Relaxed structures from a DFT study of these cases:
- tricarbonyl(trimethylenemethane)ruthenium adsorbed on a full inhibitor layer of 2,2,6,6-tetramethyl-3,5-heptanedione (enol) (bound by Hthd + OH* → C11H19O2* + H2O; 1.4 per nm²) on amorphous SiO2 with 4.1 OH per nm²
- the reaction O-H* + Ru(tmm)(CO)3 → O-Ru(CO)3(tmm·H)* (Ru(tmm)(CO)3 = tricarbonyl(trimethylenemethane)ruthenium) at a full inhibitor layer of 2,2,6,6-tetramethyl-3,5-heptanedione (enol) (bound by Hthd + OH* → C11H19O2* + H2O; 1.4 per nm²) on amorphous SiO2 with 4.1 OH per nm²
- the reaction Ru(tmm)(CO)3 → Ru(tmm)(CO)2* + CO (Ru(tmm)(CO)3 = tricarbonyl(trimethylenemethane)ruthenium) at a full inhibitor layer of 2,2,6,6-tetramethyl-3,5-heptanedione (enol) (bound by Hthd + OH* → C11H19O2* + H2O; 1.4 per nm²) on amorphous SiO2 with 4.1 OH per nm²
- the reaction [C11H19O2]* + Ru(tmm)(CO)3 → [C11H19O2]Ru(tmm)(CO)2* + CO (Ru(tmm)(CO)3 = tricarbonyl(trimethylenemethane)ruthenium) at a full inhibitor layer of 2,2,6,6-tetramethyl-3,5-heptanedione (enol) (bound by Hthd + OH* → C11H19O2* + H2O; 1.4 per nm²) on amorphous SiO2 with 4.1 OH per nm²
- tricarbonyl(trimethylenemethane)ruthenium adsorbed on a full inhibitor layer of 2,2,6,6-tetramethyl-3,5-heptanedione (enol) (bound by Hthd + OH* → C11H19O2* + H2O; 1.4 per nm²), less one molecule per cell, on amorphous SiO2 with 4.1 OH per nm²
- the reaction O-H* + Ru(tmm)(CO)3 → O-Ru(CO)3(tmm·H)* (Ru(tmm)(CO)3 = tricarbonyl(trimethylenemethane)ruthenium) at a full inhibitor layer of 2,2,6,6-tetramethyl-3,5-heptanedione (enol) (bound by Hthd + OH* → C11H19O2* + H2O; 1.4 per nm²), less one molecule per cell, on amorphous SiO2 with 4.1 OH per nm²
- the reaction Ru(tmm)(CO)3 → Ru(tmm)(CO)2* + CO (Ru(tmm)(CO)3 = tricarbonyl(trimethylenemethane)ruthenium) at a full inhibitor layer of 2,2,6,6-tetramethyl-3,5-heptanedione (enol) (bound by Hthd + OH* → C11H19O2* + H2O; 1.4 per nm²), less one molecule per cell, on amorphous SiO2 with 4.1 OH per nm²
- the reaction [C11H19O2]* + Ru(tmm)(CO)3 → [C11H19O2]Ru(tmm)(CO)2* + CO (Ru(tmm)(CO)3 = tricarbonyl(trimethylenemethane)ruthenium) at a full inhibitor layer of 2,2,6,6-tetramethyl-3,5-heptanedione (enol) (bound by Hthd + OH* → C11H19O2* + H2O; 1.4 per nm²), less one molecule per cell, on amorphous SiO2 with 4.1 OH per nm²

They can include metastable forms and reference structures, such as a clean host or a free molecule. Learned potentials proposed many of the starting structures, and made any amorphous part.

A slab (C28H54O64RuSi29), relaxed in r2SCAN+rVV10 with the first 34 atoms held:
176
Lattice="12.0481 0 0 -0.1842 12.0409 0 0 0 35" pbc="T T F"
H 6.495 8.504 6
H 1.397 2.37 6.221
H 5.891 4.253 6.189
H 11.44 11.547 6.236
O 0.269 11.591 6.618
O 0.771 2.226 6.933
O 8.161 3.645 7.092
H 10.633 4.226 7.212
Si 6.606 3.958 7.436
Si 6.571 8.685 7.449
Si 0.771 0.764 7.654
O 7.192 10.182 7.743
H 2.94 4.14 7.884
Si 9.444 3.98 8.027
O 5.941 2.668 8.147
O 7.549 7.546 8.092
O 5.076 8.57 8.086
O 2.237 0.405 8.21
O 6.488 5.182 8.481
O 9.145 0.083 8.704
O 11.695 0.874 8.784
O 9.067 5.368 8.81
O 3.884 10.753 8.875
O 9.703 2.679 8.951
Si 7.654 6.183 8.968
Si 7.948 10.878 9.001
Si 3.326 0.06 9.346
Si 10.2 1.178 9.301
Si 4.285 9.267 9.312
O 8.806 9.659 9.647
O 2.968 8.441 9.835
O 6.863 11.426 10.101
O 5.329 9.28 10.562
O 2.308 11.819 10.685
Si 3.007 4.293 9.336
O 3.036 5.89 9.464
O 4.479 1.157 9.662
Si 5.363 2.511 9.659
O 4.37 3.728 9.997
O 1.784 3.619 10.167
O 7.331 6.438 10.541
Si 2.862 7.021 10.572
O 6.573 2.642 10.744
O 10.303 1.049 10.895
Si 9.202 9.48 11.219
O 1.417 6.79 11.27
O 10.689 9.997 11.493
O 11.727 3.195 11.591
O 4.135 7.039 11.591
Si 1.291 3.306 11.684
O 9.006 7.966 11.744
Si 7.096 11.476 11.712
O 9.073 3.141 11.87
Si 4.958 8.417 11.919
Si 10.469 2.248 11.972
Si 7.59 2.44 11.985
Si 7.653 7.105 11.977
Si 2.004 0.295 12.132
O 7.897 0.867 12.081
O 8.187 10.372 12.092
O 1.993 1.929 12.216
O 0.319 11.824 12.322
O 6.4 7.999 12.507
O 1.66 4.58 12.657
Si 1.163 6.136 12.734
O 5.853 11.275 12.731
Si 11.427 10.612 12.794
O 3.96 9.27 12.856
O 7.89 6.024 13.155
O 11.686 6.21 13.291
O 0.292 9.374 13.314
O 2.735 11.633 13.276
O 10.716 1.672 13.419
O 7.013 2.879 13.432
H 9.273 3.913 13.634
O 1.947 7.178 13.728
O 10.397 11.214 13.891
Si 3.371 10.301 13.958
H 5.803 5.293 14.069
H 4.087 5.602 14.299
Si 1.164 8.489 14.347
Si 5.957 11.344 14.382
O 9.289 4.299 14.525
Si 10.253 0.62 14.639
Si 8.567 5.755 14.597
O 8.765 1.318 14.792
Si 7.314 2.011 14.8
C 4.991 5.238 14.79
O 6.199 0.838 14.854
Si 11.304 6.538 14.865
O 9.718 6.86 14.901
O 2.298 9.503 14.895
O 7.163 10.444 14.948
O 4.565 10.743 14.934
H 2.009 1.615 15.031
H 6.183 7.774 14.988
H 4.84 4.189 15.053
H 4.426 7.863 15.153
H 7.984 10.836 15.28
O 0.104 7.833 15.392
O 11.631 1.138 15.522
H 1.385 3.168 15.601
H 11.213 4.494 15.625
C 5.348 7.575 15.658
O 11.734 5.287 15.805
C 1.943 2.277 15.893
O 7.631 5.815 15.914
C 5.241 6.09 16.045
O 7.108 2.952 16.089
O 9.518 11.662 16.122
H 2.956 2.579 16.164
H 3.136 6.217 16.419
H 5.463 8.206 16.542
H 1.833 11.607 16.598
H 6.361 2.712 16.655
C 6.557 5.704 16.701
C 11.95 1.109 16.781
H 9.195 4.043 16.891
C 4.033 5.923 16.968
C 1.305 1.577 17.094
H 8.253 9.615 17.058
H 7.083 11.882 17.211
H 3.902 4.885 17.283
C 2.096 0.287 17.415
H 9.026 6.768 17.432
C 9.79 11.885 17.358
H 3.148 0.54 17.544
C 11.092 0.594 17.734
O 4.939 2.151 17.8
H 10.72 4.032 17.809
C 9.633 3.973 17.883
H 4.104 6.552 17.857
C 6.625 5.327 18.008
C 8.674 9.782 18.048
H 0.827 3.462 18.074
H 9.635 9.268 18.104
H 10.607 6.525 18.176
C 7.494 12.006 18.213
C 1.328 2.52 18.303
H 9.37 2.993 18.288
H 1.545 11.855 18.327
H 7.782 1.033 18.419
C 9.529 6.479 18.351
C 8.841 11.273 18.367
H 2.368 2.742 18.549
H 5.654 5.244 18.479
H 11.353 0.672 18.775
C 9.149 5.08 18.835
H 8.003 9.334 18.782
C 5.118 2.589 18.865
H 6.782 11.593 18.93
C 7.641 4.904 18.951
H 9.281 7.21 19.121
H 0.864 2.082 19.188
C 9.331 11.433 19.806
H 3.143 4.919 19.894
O 7.259 4.319 19.989
H 10.294 10.943 19.962
H 9.6 0.442 20.093
H 10.888 4.99 20.091
C 9.81 4.848 20.197
Ru 5.434 3.294 20.549
H 8.606 10.976 20.48
H 9.624 3.841 20.57
C 3.992 5.028 20.559
H 4.48 5.997 20.556
H 2.712 2.728 20.926
H 9.442 5.554 20.944
C 6.36 1.785 21.195
O 6.831 0.827 21.627
C 3.561 2.893 21.578
C 4.036 4.244 21.75
H 3.643 2.208 22.414
C 5.219 4.347 22.534
H 5.758 5.288 22.555
H 5.338 3.702 23.395

A slab (C18H36O64RuSi29), relaxed in r2SCAN+rVV10 with the first 34 atoms held:
148
Lattice="12.0481 0 0 -0.1842 12.0409 0 0 0 27.5" pbc="T T F"
H 6.495 8.504 6
H 1.397 2.37 6.221
H 5.891 4.253 6.189
H 11.44 11.547 6.235
O 0.269 11.591 6.618
O 0.771 2.226 6.933
O 8.161 3.645 7.092
H 10.633 4.226 7.212
Si 6.606 3.958 7.436
Si 6.571 8.685 7.449
Si 0.771 0.764 7.654
O 7.192 10.182 7.743
H 2.94 4.14 7.884
Si 9.444 3.98 8.027
O 5.941 2.668 8.148
O 7.549 7.546 8.092
O 5.076 8.57 8.086
O 2.237 0.405 8.21
O 6.488 5.182 8.481
O 9.145 0.083 8.704
O 11.695 0.874 8.784
O 9.067 5.368 8.81
O 3.884 10.753 8.875
O 9.703 2.679 8.951
Si 7.654 6.183 8.968
Si 7.948 10.878 9
Si 3.326 0.06 9.347
Si 10.2 1.178 9.301
Si 4.285 9.267 9.312
O 8.806 9.659 9.647
O 2.968 8.441 9.835
O 6.863 11.426 10.101
O 5.329 9.28 10.562
O 2.308 11.819 10.685
Si 3.002 4.286 9.336
O 3.027 5.886 9.449
O 4.477 1.157 9.662
Si 5.367 2.511 9.665
O 4.367 3.728 9.995
O 1.782 3.614 10.177
O 7.331 6.419 10.54
Si 2.862 7.013 10.56
O 6.555 2.633 10.773
O 10.329 1.064 10.9
Si 9.211 9.493 11.214
O 1.42 6.761 11.266
O 10.696 10.017 11.497
O 11.737 3.193 11.648
O 4.144 7.024 11.569
Si 1.3 3.295 11.698
O 9.02 7.973 11.707
Si 7.101 11.485 11.713
O 9.063 3.142 11.824
Si 4.971 8.396 11.906
Si 10.446 2.268 11.993
Si 7.599 2.451 12.005
Si 7.676 7.1 11.956
Si 2.027 0.287 12.138
O 7.906 0.869 12.093
O 8.189 10.373 12.091
O 2.007 1.919 12.229
O 0.356 11.797 12.384
O 6.418 7.999 12.487
O 1.704 4.563 12.672
Si 1.206 6.119 12.742
O 5.855 11.285 12.733
Si 11.434 10.595 12.814
O 3.986 9.233 12.869
O 7.97 6.088 13.181
O 2.799 11.62 13.244
O 0.249 9.323 13.343
O 10.674 1.667 13.447
O 11.747 6.137 13.364
O 7.032 2.856 13.467
O 1.987 7.2 13.686
Si 3.398 10.283 13.946
O 10.406 11.201 13.913
Si 1.197 8.477 14.344
Si 5.958 11.337 14.381
Si 10.206 0.6 14.637
Si 8.281 6.545 14.716
Si 7.294 2 14.848
Si 11.245 6.62 14.845
O 9.763 7.22 14.759
O 6.202 0.805 14.913
O 8.731 1.252 14.875
O 2.294 9.53 14.879
O 7.174 10.39 14.878
O 4.579 10.712 14.942
H 7.155 8.492 14.992
H 2.389 0.934 15.072
H 4.349 4.367 15.13
H 5.407 5.876 15.065
H 1.428 2.406 15.224
O 7.196 7.572 15.312
O 0.202 7.774 15.426
H 7.912 10.762 15.397
C 4.561 5.362 15.503
O 11.427 1.117 15.696
O 8.308 5.225 15.67
C 2.075 1.714 15.764
O 11.141 5.352 15.871
H 7.355 3.852 16.037
H 11.904 4.776 15.97
H 9.194 4.998 15.992
C 3.494 6.15 16.029
H 2.975 2.24 16.089
O 7.046 2.931 16.129
O 9.395 11.43 16.138
H 4.729 7.921 16.245
H 2.24 4.419 16.376
C 0.088 0.43 16.567
C 3.883 7.378 16.649
C 2.486 5.413 16.73
C 1.374 1.111 16.986
C 10.132 10.95 17.048
H 9.996 8.193 17.122
H 7.779 9.315 17.059
H 2.36 11.316 17.067
C 11.494 11.319 17.149
H 1.705 5.958 17.248
H 3.129 7.968 17.155
H 0.261 2.925 17.486
C 2.331 0.146 17.689
Ru 4.481 5.522 17.753
H 3.273 0.658 17.884
C 8.019 9.9 17.944
H 0.068 10.826 17.877
H 7.513 10.865 17.88
C 0.965 2.236 17.958
C 6.283 6.056 18.111
C 10.198 8.681 18.075
C 9.526 10.062 18.125
C 4.731 3.667 18.161
H 11.279 8.74 18.209
H 1.852 2.795 18.262
O 4.853 2.559 18.42
O 7.341 6.407 18.372
H 1.754 11.847 18.65
H 7.618 9.361 18.804
H 0.49 1.828 18.852
H 9.784 8.059 18.87
C 3.803 6.043 19.457
C 9.793 10.722 19.492
H 9.358 11.723 19.535
H 10.858 10.8 19.713
H 9.33 10.115 20.27
O 3.353 6.372 20.458

A slab (C18H36O64RuSi29), relaxed in r2SCAN+rVV10 with the first 34 atoms held:
148
Lattice="12.0481 0 0 -0.1842 12.0409 0 0 0 27.5" pbc="T T F"
H 6.495 8.504 6
H 1.397 2.37 6.221
H 5.891 4.253 6.189
H 11.44 11.547 6.235
O 0.269 11.591 6.618
O 0.771 2.226 6.933
O 8.161 3.645 7.092
H 10.633 4.226 7.212
Si 6.606 3.958 7.436
Si 6.571 8.685 7.449
Si 0.771 0.764 7.654
O 7.192 10.182 7.743
H 2.94 4.14 7.884
Si 9.444 3.98 8.027
O 5.941 2.668 8.148
O 7.549 7.546 8.092
O 5.076 8.57 8.086
O 2.237 0.405 8.21
O 6.488 5.182 8.481
O 9.145 0.083 8.704
O 11.695 0.874 8.784
O 9.067 5.368 8.81
O 3.884 10.753 8.875
O 9.703 2.679 8.951
Si 7.654 6.183 8.968
Si 7.948 10.878 9
Si 3.326 0.06 9.347
Si 10.2 1.178 9.301
Si 4.285 9.267 9.312
O 8.806 9.659 9.647
O 2.968 8.441 9.835
O 6.863 11.426 10.101
O 5.329 9.28 10.562
O 2.308 11.819 10.685
Si 3.002 4.292 9.335
O 3.038 5.889 9.458
O 4.48 1.155 9.663
Si 5.364 2.513 9.662
O 4.363 3.724 9.997
O 1.774 3.624 10.164
O 7.313 6.465 10.522
Si 2.866 7.019 10.568
O 6.563 2.65 10.76
O 10.306 1.046 10.897
Si 9.197 9.494 11.221
O 1.421 6.782 11.265
O 10.676 10.037 11.494
O 11.732 3.174 11.618
O 4.14 7.036 11.585
Si 1.295 3.302 11.685
O 9.009 7.978 11.739
Si 7.086 11.482 11.718
O 9.07 3.136 11.875
Si 4.969 8.408 11.92
Si 10.462 2.236 11.983
Si 7.582 2.445 12.004
Si 7.661 7.106 11.958
Si 2.016 0.301 12.13
O 7.892 0.872 12.077
O 8.174 10.373 12.099
O 2.015 1.933 12.211
O 0.329 11.842 12.334
O 6.404 7.98 12.526
O 1.674 4.574 12.655
Si 1.17 6.128 12.728
Si 11.436 10.625 12.794
O 5.854 11.291 12.755
O 3.978 9.252 12.873
O 7.934 5.969 13.062
O 11.693 6.182 13.287
O 0.29 9.363 13.274
O 2.756 11.627 13.256
O 10.674 1.667 13.441
O 7.016 2.876 13.458
H 9.336 3.825 13.659
O 1.945 7.178 13.719
O 10.443 11.221 13.926
Si 3.372 10.294 13.953
Si 1.155 8.49 14.323
Si 5.938 11.368 14.41
O 9.369 4.281 14.515
Si 8.589 5.708 14.511
Si 10.216 0.618 14.667
O 8.706 1.237 14.811
Si 7.291 2.017 14.846
Si 11.29 6.525 14.85
O 6.163 0.855 14.897
O 9.701 6.84 14.863
O 2.269 9.523 14.875
O 4.546 10.744 14.947
H 2.304 1.252 14.995
O 7.125 10.452 15.002
H 1.337 2.723 15.192
H 4.631 6.578 15.164
H 7.936 10.856 15.348
O 0.081 7.837 15.359
O 11.467 1.259 15.647
C 2.017 2.037 15.696
H 11.215 4.498 15.652
O 7.499 5.594 15.707
H 5.706 7.98 15.709
O 11.71 5.307 15.836
H 6.796 6.227 15.899
C 4.872 7.315 15.924
H 2.922 2.579 15.972
O 7.096 2.927 16.147
H 7.245 3.884 16.082
O 9.503 11.573 16.123
H 2.487 6.166 16.316
H 8.8 9.012 16.308
C 0.111 0.707 16.609
C 3.798 7.856 16.7
H 10.398 8.512 16.862
C 1.389 1.437 16.959
C 2.752 6.94 17.025
H 2.432 11.674 17.024
C 10.215 11.164 17.1
C 9.42 8.86 17.19
C 11.515 11.65 17.304
H 0.291 3.265 17.459
C 2.401 0.51 17.639
H 5.056 9.38 17.582
H 7.538 10.841 17.575
O 4.583 3.54 17.724
H 1.956 7.266 17.684
C 4.197 8.741 17.746
H 3.335 1.056 17.781
C 4.682 4.673 17.825
H 8.97 8.084 17.807
C 0.994 2.574 17.925
C 9.564 10.148 18.015
Ru 4.693 6.575 18.077
H 0.065 11.251 18.104
H 1.892 3.135 18.191
H 3.442 9.118 18.425
C 8.182 10.669 18.436
H 2.062 0.177 18.621
C 6.479 6.727 18.744
H 0.548 2.178 18.84
H 11.364 9.41 19.005
H 8.264 11.602 18.997
H 7.706 9.924 19.078
O 7.522 6.807 19.212
C 10.399 9.853 19.26
C 3.914 6.493 19.809
H 9.863 9.132 19.879
H 10.57 10.75 19.859
O 3.402 6.479 20.832

A slab (C18H36O64RuSi29), relaxed in r2SCAN+rVV10 with the first 34 atoms held:
148
Lattice="12.0481 0 0 -0.1842 12.0409 0 0 0 27.5" pbc="T T F"
H 6.495 8.504 6
H 1.397 2.37 6.221
H 5.891 4.253 6.189
H 11.44 11.547 6.235
O 0.269 11.591 6.618
O 0.771 2.226 6.933
O 8.161 3.645 7.092
H 10.633 4.226 7.212
Si 6.606 3.958 7.436
Si 6.571 8.685 7.449
Si 0.771 0.764 7.654
O 7.192 10.182 7.743
H 2.94 4.14 7.884
Si 9.444 3.98 8.027
O 5.941 2.668 8.148
O 7.549 7.546 8.092
O 5.076 8.57 8.086
O 2.237 0.405 8.21
O 6.488 5.182 8.481
O 9.145 0.083 8.704
O 11.695 0.874 8.784
O 9.067 5.368 8.81
O 3.884 10.753 8.875
O 9.703 2.679 8.951
Si 7.654 6.183 8.968
Si 7.948 10.878 9
Si 3.326 0.06 9.347
Si 10.2 1.178 9.301
Si 4.285 9.267 9.312
O 8.806 9.659 9.647
O 2.968 8.441 9.835
O 6.863 11.426 10.101
O 5.329 9.28 10.562
O 2.308 11.819 10.685
Si 3.002 4.286 9.336
O 3.025 5.886 9.449
O 4.476 1.158 9.662
Si 5.367 2.511 9.665
O 4.368 3.729 9.995
O 1.783 3.612 10.177
O 7.33 6.419 10.54
Si 2.861 7.013 10.561
O 6.555 2.632 10.773
O 10.329 1.064 10.901
Si 9.21 9.492 11.214
O 1.419 6.761 11.267
O 10.696 10.017 11.498
O 11.737 3.193 11.646
O 4.144 7.023 11.568
Si 1.3 3.294 11.697
O 9.02 7.972 11.707
Si 7.101 11.484 11.713
O 9.063 3.14 11.827
Si 4.971 8.395 11.906
Si 10.448 2.268 11.993
Si 7.599 2.45 12.006
Si 7.676 7.1 11.956
Si 2.027 0.286 12.138
O 7.906 0.868 12.093
O 8.189 10.373 12.091
O 2.006 1.918 12.229
O 0.357 11.794 12.385
O 6.418 7.998 12.486
O 1.705 4.563 12.671
Si 1.206 6.118 12.743
O 5.854 11.284 12.733
Si 11.433 10.593 12.815
O 3.985 9.232 12.869
O 7.969 6.087 13.181
O 2.801 11.619 13.244
O 0.246 9.32 13.345
O 10.682 1.667 13.447
O 11.748 6.133 13.366
O 7.028 2.854 13.467
O 1.987 7.199 13.687
Si 3.398 10.282 13.946
O 10.407 11.2 13.915
Si 1.196 8.476 14.346
Si 5.959 11.333 14.381
Si 10.206 0.601 14.635
Si 8.281 6.543 14.716
Si 7.294 1.998 14.847
Si 11.245 6.618 14.846
O 9.763 7.218 14.757
O 6.204 0.801 14.914
O 8.732 1.254 14.869
O 2.293 9.53 14.879
O 7.174 10.385 14.874
O 4.578 10.71 14.942
H 7.155 8.491 14.992
H 2.381 0.89 15.098
H 4.351 4.364 15.103
H 5.4 5.879 15.054
H 1.433 2.372 15.227
O 7.196 7.571 15.313
O 0.201 7.772 15.428
H 7.911 10.758 15.396
C 4.557 5.357 15.486
O 11.418 1.111 15.705
O 8.307 5.223 15.669
C 2.071 1.68 15.78
O 11.14 5.351 15.873
H 7.354 3.849 16.038
H 11.897 4.766 15.963
H 9.192 4.999 15.996
C 3.485 6.134 16.016
H 2.974 2.202 16.103
O 7.05 2.926 16.13
O 9.377 11.423 16.14
H 4.711 7.908 16.25
H 2.24 4.393 16.348
C 0.069 0.423 16.585
C 3.867 7.358 16.648
C 2.481 5.385 16.71
C 1.358 1.098 17.004
H 9.923 8.197 17.094
H 7.727 9.345 17.066
C 10.105 10.948 17.058
H 2.331 11.296 17.108
H 1.696 5.921 17.233
H 3.11 7.939 17.16
C 11.466 11.319 17.171
H 0.256 2.925 17.481
C 2.303 0.133 17.722
Ru 4.47 5.497 17.736
H 3.246 0.64 17.921
H 0.033 10.828 17.905
H 7.49 10.893 17.9
C 0.955 2.237 17.962
C 7.981 9.919 17.955
C 4.732 3.641 18.136
C 6.268 6.038 18.107
C 10.145 8.668 18.051
C 9.491 10.058 18.129
H 11.228 8.712 18.171
H 1.845 2.795 18.259
O 4.858 2.532 18.388
O 7.322 6.398 18.372
H 1.716 11.843 18.682
H 9.733 8.04 18.843
H 7.577 9.38 18.812
H 0.476 1.843 18.861
C 3.786 5.995 19.443
C 9.776 10.69 19.505
H 9.352 11.694 19.57
H 10.842 10.752 19.723
H 9.309 10.073 20.275
O 3.324 6.319 20.44

A slab (C11H30O61Si29), relaxed in r2SCAN+rVV10 with the first 34 atoms held:
131
Lattice="12.0481 0 0 -0.1842 12.0409 0 0 0 27.5" pbc="T T F"
H 6.495 8.504 6
H 1.397 2.37 6.221
H 5.891 4.253 6.189
H 11.44 11.547 6.235
O 0.269 11.591 6.618
O 0.771 2.226 6.933
O 8.161 3.645 7.092
H 10.633 4.226 7.212
Si 6.606 3.958 7.436
Si 6.571 8.685 7.449
Si 0.771 0.764 7.654
O 7.192 10.182 7.743
H 2.94 4.14 7.884
Si 9.444 3.98 8.027
O 5.941 2.668 8.148
O 7.549 7.546 8.092
O 5.076 8.57 8.086
O 2.237 0.405 8.21
O 6.488 5.182 8.481
O 9.145 0.083 8.704
O 11.695 0.874 8.784
O 9.067 5.368 8.81
O 3.884 10.753 8.875
O 9.703 2.679 8.951
Si 7.654 6.183 8.968
Si 7.948 10.878 9
Si 3.326 0.06 9.347
Si 10.2 1.178 9.301
Si 4.285 9.267 9.312
O 8.806 9.659 9.647
O 2.968 8.441 9.835
O 6.863 11.426 10.101
O 5.329 9.28 10.562
O 2.308 11.819 10.685
Si 3.001 4.286 9.333
O 3.03 5.885 9.447
O 4.476 1.157 9.661
Si 5.364 2.511 9.664
O 4.364 3.727 9.995
O 1.778 3.613 10.17
O 7.329 6.418 10.541
Si 2.867 7.013 10.557
O 6.546 2.633 10.775
O 10.319 1.058 10.9
Si 9.205 9.489 11.216
O 1.42 6.769 11.254
O 10.692 10.006 11.511
O 11.727 3.188 11.63
O 4.145 7.025 11.569
Si 1.289 3.29 11.686
O 9.013 7.971 11.711
Si 7.099 11.487 11.713
O 9.052 3.149 11.804
Si 4.968 8.399 11.908
Si 10.432 2.272 11.979
Si 7.593 2.454 12.004
Si 7.669 7.098 11.962
Si 2.017 0.283 12.137
O 7.899 0.872 12.095
O 8.189 10.377 12.093
O 1.998 1.916 12.222
O 0.34 11.803 12.364
O 6.415 8.005 12.489
O 1.674 4.561 12.663
Si 1.185 6.119 12.72
O 5.852 11.28 12.732
Si 11.431 10.6 12.82
O 3.974 9.236 12.863
O 7.955 6.088 13.191
O 11.709 6.158 13.299
O 2.761 11.605 13.262
O 10.646 1.691 13.441
O 0.254 9.337 13.361
O 7.04 2.864 13.469
O 1.967 7.171 13.695
O 10.417 11.225 13.921
Si 3.381 10.269 13.954
Si 1.184 8.456 14.352
Si 5.945 11.342 14.38
Si 10.207 0.624 14.645
Si 8.243 6.539 14.735
Si 7.284 2.003 14.849
Si 11.209 6.6 14.793
O 9.731 7.217 14.771
O 6.184 0.814 14.9
O 8.716 1.241 14.882
O 2.301 9.485 14.895
O 7.16 10.405 14.901
O 4.565 10.716 14.938
H 2.432 1.181 15.012
H 7.089 8.462 15.028
H 1.342 2.565 15.101
O 7.157 7.547 15.347
O 0.168 7.737 15.405
H 7.911 10.788 15.384
H 11.675 4.51 15.502
O 11.432 1.223 15.666
C 2.046 1.959 15.671
O 8.294 5.223 15.698
O 11.141 5.27 15.751
H 9.2 4.968 15.932
H 2.888 2.585 15.97
O 7.037 2.922 16.137
H 7.351 3.843 16.062
O 9.484 11.486 16.157
C 0.138 0.593 16.54
C 1.395 1.35 16.918
H 2.489 11.628 17.028
H 10.201 8.291 17.087
H 7.961 9.357 17.052
C 10.255 11.045 17.059
C 11.6 11.474 17.15
H 0.204 3.126 17.388
C 2.412 0.459 17.631
H 3.326 1.03 17.8
C 0.943 2.481 17.864
H 7.652 10.867 17.925
H 0.202 11.016 17.877
C 10.404 8.767 18.046
C 8.19 9.918 17.956
H 1.808 3.089 18.135
C 9.691 10.125 18.132
H 11.485 8.854 18.161
H 2.051 0.119 18.604
H 0.504 2.075 18.778
H 10.025 8.119 18.839
H 7.811 9.338 18.799
C 9.953 10.766 19.507
H 9.492 11.754 19.574
H 11.017 10.869 19.719
H 9.515 10.132 20.279

A slab (C11H30O61Si29), relaxed in r2SCAN+rVV10 with the first 34 atoms held:
131
Lattice="12.0481 0 0 -0.1842 12.0409 0 0 0 27.5" pbc="T T F"
H 6.495 8.504 6
H 1.397 2.37 6.221
H 5.891 4.253 6.189
H 11.44 11.547 6.235
O 0.269 11.591 6.618
O 0.771 2.226 6.933
O 8.161 3.645 7.092
H 10.633 4.226 7.212
Si 6.606 3.958 7.436
Si 6.571 8.685 7.449
Si 0.771 0.764 7.654
O 7.192 10.182 7.743
H 2.94 4.14 7.884
Si 9.444 3.98 8.027
O 5.941 2.668 8.148
O 7.549 7.546 8.092
O 5.076 8.57 8.086
O 2.237 0.405 8.21
O 6.488 5.182 8.481
O 9.145 0.083 8.704
O 11.695 0.874 8.784
O 9.067 5.368 8.81
O 3.884 10.753 8.875
O 9.703 2.679 8.951
Si 7.654 6.183 8.968
Si 7.948 10.878 9
Si 3.326 0.06 9.347
Si 10.2 1.178 9.301
Si 4.285 9.267 9.312
O 8.806 9.659 9.647
O 2.968 8.441 9.835
O 6.863 11.426 10.101
O 5.329 9.28 10.562
O 2.308 11.819 10.685
Si 2.998 4.289 9.336
O 3.022 5.887 9.462
O 4.478 1.157 9.663
Si 5.362 2.514 9.661
O 4.363 3.728 9.996
O 1.776 3.611 10.166
O 7.304 6.471 10.515
Si 2.861 7.019 10.57
O 6.561 2.645 10.758
O 10.303 1.048 10.898
Si 9.2 9.499 11.221
O 1.42 6.786 11.276
O 10.68 10.034 11.509
O 11.734 3.17 11.624
O 4.142 7.032 11.579
Si 1.298 3.296 11.689
O 9.012 7.981 11.73
Si 7.085 11.484 11.718
O 9.064 3.142 11.868
Si 7.668 7.107 11.946
Si 4.972 8.402 11.918
Si 10.454 2.243 11.981
Si 7.581 2.448 12.001
Si 2.015 0.294 12.133
O 7.89 0.874 12.089
O 8.174 10.375 12.097
O 2.018 1.928 12.22
O 0.323 11.848 12.338
O 6.407 7.968 12.527
O 1.675 4.572 12.654
Si 1.171 6.125 12.739
O 5.848 11.291 12.747
Si 11.431 10.634 12.809
O 3.984 9.243 12.877
O 7.971 5.955 13.024
O 11.695 6.17 13.305
O 0.288 9.384 13.316
O 2.742 11.605 13.263
O 10.645 1.686 13.449
O 7.011 2.885 13.453
O 1.939 7.179 13.728
H 9.316 3.785 13.756
O 10.428 11.242 13.927
Si 3.375 10.278 13.961
Si 1.155 8.486 14.344
Si 5.939 11.367 14.402
Si 8.578 5.726 14.496
O 9.32 4.282 14.586
Si 10.195 0.634 14.673
Si 7.265 2.035 14.849
O 6.157 0.856 14.889
O 8.698 1.282 14.859
Si 11.291 6.52 14.867
O 9.7 6.841 14.865
O 2.292 9.493 14.899
O 4.552 10.74 14.946
H 2.321 1.29 15.006
O 7.147 10.468 14.971
H 1.316 2.735 15.209
O 0.081 7.83 15.38
H 7.933 10.878 15.364
O 7.409 5.708 15.631
H 6.723 6.379 15.604
O 11.446 1.267 15.658
C 2.004 2.058 15.713
H 11.164 4.5 15.673
O 11.679 5.297 15.856
H 2.891 2.622 16.006
O 7.006 2.959 16.134
H 7.122 3.917 16.058
O 9.486 11.572 16.124
H 8.699 9.029 16.379
C 0.103 0.696 16.597
C 1.374 1.43 16.961
H 10.237 8.411 16.986
H 2.432 11.677 17.002
C 10.209 11.151 17.088
C 9.293 8.869 17.277
C 11.518 11.62 17.272
H 0.26 3.24 17.483
C 2.391 0.501 17.63
H 7.533 10.945 17.64
H 3.32 1.051 17.784
C 0.964 2.547 17.944
H 8.757 8.171 17.925
C 9.542 10.178 18.042
H 0.077 11.208 18.058
H 1.855 3.111 18.226
C 8.203 10.793 18.484
H 2.052 0.148 18.606
H 0.514 2.132 18.848
H 11.34 9.401 19.004
H 8.355 11.753 18.983
H 7.719 10.114 19.188
C 10.399 9.883 19.272
H 10.615 10.788 19.844
H 9.856 9.197 19.924
